Relaxed surfaces of Sc5BS4 (I4/m)

Miller indices refer to the conventional cell with roughly a = 8.2 Å, c = 5.2 Å. A slab's termination, or an adsorbate's site, needn't be the most stable one. Unless it was free, the lattice is the bulk crystal's, which may come from another functional.

A (310) slab (4 B, 16 S and 20 Sc atoms), relaxed in r2SCAN:
40
Lattice="5.1571 0 0 2.5786 12.9445 0 0 0 23.0983" pbc="T T F"
S 5.157 0.014 7.507
S 2.579 2.594 7.509
S 5.157 10.318 7.52
S 2.579 7.763 7.573
Sc 5.157 2.825 7.759
Sc 2.579 5.178 7.799
B 5.157 5.171 7.801
Sc 5.157 7.505 7.773
Sc 2.579 10.362 7.839
Sc 5.157 12.939 7.957
Sc 5.157 5.185 10.09
B 2.579 0.003 10.246
Sc 2.579 2.367 10.219
Sc 5.157 10.558 10.245
Sc 2.579 12.933 10.216
S 5.157 2.585 10.299
S 2.579 5.133 10.311
S 5.157 7.823 10.268
S 2.579 10.325 10.288
Sc 2.579 7.754 10.443
Sc 2.579 0.013 12.655
S 2.579 2.634 12.788
S 5.157 5.182 12.799
S 5.157 10.386 12.81
S 2.579 12.888 12.83
Sc 2.579 5.399 12.879
B 2.579 7.763 12.852
Sc 5.157 7.778 12.882
Sc 2.579 10.153 12.853
Sc 5.157 2.582 13.008
Sc 2.579 7.772 15.142
Sc 5.157 0.262 15.325
Sc 2.579 2.589 15.299
B 5.157 2.596 15.298
Sc 5.157 4.941 15.339
Sc 5.157 10.349 15.26
S 2.579 0.004 15.525
S 2.579 5.172 15.589
S 5.157 7.753 15.591
S 2.579 10.393 15.578

A (001) slab (4 B, 16 S and 20 Sc atoms), relaxed in r2SCAN:
40
Lattice="8.1868 0 0 0 8.1868 0 0 0 22.6357" pbc="T T F"
S 5.72 0.804 7.309
S 0.804 2.467 7.309
S 7.383 5.72 7.309
S 2.467 7.383 7.309
Sc 3.346 1.851 7.574
Sc 6.336 3.346 7.574
B 4.093 4.093 7.596
Sc 1.851 4.841 7.574
Sc 4.841 6.336 7.574
Sc 0 0 7.724
B 0 0 10.019
Sc 5.916 0.765 10.012
S 3.319 1.611 10.049
Sc 0.765 2.271 10.012
S 6.576 3.319 10.049
S 1.611 4.867 10.049
Sc 7.422 5.916 10.012
S 4.867 6.576 10.049
Sc 2.271 7.422 10.012
Sc 4.093 4.093 10.08
Sc 0 0 12.555
S 5.704 0.774 12.587
Sc 3.329 1.823 12.623
S 0.774 2.482 12.587
Sc 6.364 3.329 12.623
B 4.093 4.093 12.616
Sc 1.823 4.858 12.623
S 7.413 5.704 12.587
Sc 4.858 6.364 12.623
S 2.482 7.413 12.587
Sc 4.093 4.093 14.912
B 0 0 15.04
Sc 5.945 0.748 15.062
Sc 0.748 2.242 15.062
Sc 7.439 5.945 15.062
Sc 2.242 7.439 15.062
S 3.29 1.627 15.327
S 6.56 3.29 15.327
S 1.627 4.897 15.327
S 4.897 6.56 15.327

A (110) slab (3 B, 12 S and 15 Sc atoms), relaxed in r2SCAN:
30
Lattice="5.1571 0 0 2.5786 5.789 0 0 0 31.0909" pbc="T T F"
S 5.157 1.295 7.365
Sc 2.579 1.165 7.778
S 2.579 3.512 8.54
Sc 5.157 3.552 8.804
Sc 5.157 0.015 9.695
B 5.157 5.773 9.73
Sc 2.579 2.134 10.835
S 5.157 2.289 10.998
Sc 5.157 4.728 11.896
S 2.579 4.599 12.043
S 2.579 1.195 13.249
Sc 5.157 1.061 13.413
S 5.157 3.481 14.355
Sc 2.579 3.673 14.471
B 0 0 15.545
Sc 2.579 0 15.545
Sc 5.157 2.116 16.62
S 2.579 2.308 16.736
Sc 2.579 4.728 17.678
S 5.157 4.594 17.842
S 5.157 1.19 19.048
Sc 2.579 1.061 19.194
S 2.579 3.5 20.093
Sc 5.157 3.655 20.256
B 2.579 0.015 21.361
Sc 2.579 5.774 21.396
Sc 2.579 2.237 22.287
S 5.157 2.277 22.551
Sc 5.157 4.624 23.313
S 2.579 4.494 23.726

A (100) slab (3 B, 12 S and 15 Sc atoms), relaxed in r2SCAN with the first 10 atoms held:
30
Lattice="5.1571 0 0 0 8.1868 0 0 0 26.3487" pbc="T T F"
S 2.579 3.31 11.543
Sc 0 3.342 11.771
Sc 2.579 0.752 12.179
S 0 0.783 12.407
S 2.579 6.572 13.239
Sc 0 6.344 13.27
B 0 4.093 14.022
Sc 2.579 4.093 14.022
S 2.579 1.615 14.805
Sc 0 1.842 14.774
S 0 7.28 7.345
Sc 2.579 7.262 7.812
S 2.579 4.773 8.189
Sc 0 4.96 8.463
S 0 2.48 9.074
Sc 2.579 2.296 9.274
Sc 0 0.019 9.867
B 2.579 0.009 9.89
Sc 2.579 5.905 10.684
S 0 5.739 10.797
S 0 7.385 15.602
Sc 2.579 7.415 15.789
Sc 0 4.824 16.337
S 2.579 4.852 16.582
Sc 2.579 2.204 17.252
S 0 2.466 17.407
B 2.579 0.002 17.935
Sc 0 8.176 17.977
Sc 2.579 6.137 18.776
S 0 5.85 19.036

A (130) slab (4 B, 16 S and 20 Sc atoms), relaxed in r2SCAN with the first 16 atoms held:
40
Lattice="5.1571 0 0 2.5786 12.9445 0 0 0 26.2972" pbc="T T F"
S 5.157 5.663 11.081
Sc 2.579 9.192 11.451
S 5.157 9.294 11.657
Sc 0 0 12.142
B 2.579 0 12.142
S 2.579 3.651 12.628
Sc 5.157 3.753 12.834
S 2.579 7.281 13.204
Sc 5.157 7.076 13.307
Sc 5.157 11.047 13.567
S 2.579 10.841 13.669
Sc 2.579 1.425 14.04
S 5.157 1.527 14.246
Sc 2.579 5.178 14.731
B 5.157 5.178 14.731
S 5.157 8.829 15.217
S 5.157 6.083 7.381
Sc 2.579 6.203 7.838
S 5.157 9.955 7.983
Sc 2.579 9.664 8.307
S 2.579 3.951 8.967
Sc 5.157 4.191 9.138
B 2.579 7.738 9.523
Sc 5.157 7.758 9.476
S 2.579 11.443 10.026
Sc 5.157 11.379 10.273
S 5.157 2.063 10.563
Sc 2.579 1.969 10.798
Sc 2.579 5.812 10.999
Sc 2.579 8.895 15.369
Sc 2.579 12.167 15.804
S 5.157 12.46 15.85
Sc 5.157 3.308 16.007
S 2.579 3.073 16.293
Sc 5.157 6.73 16.599
S 2.579 6.675 16.882
B 2.579 10.301 17.178
Sc 5.157 10.309 17.228
Sc 2.579 8.534 18.553
S 5.157 8.299 18.879
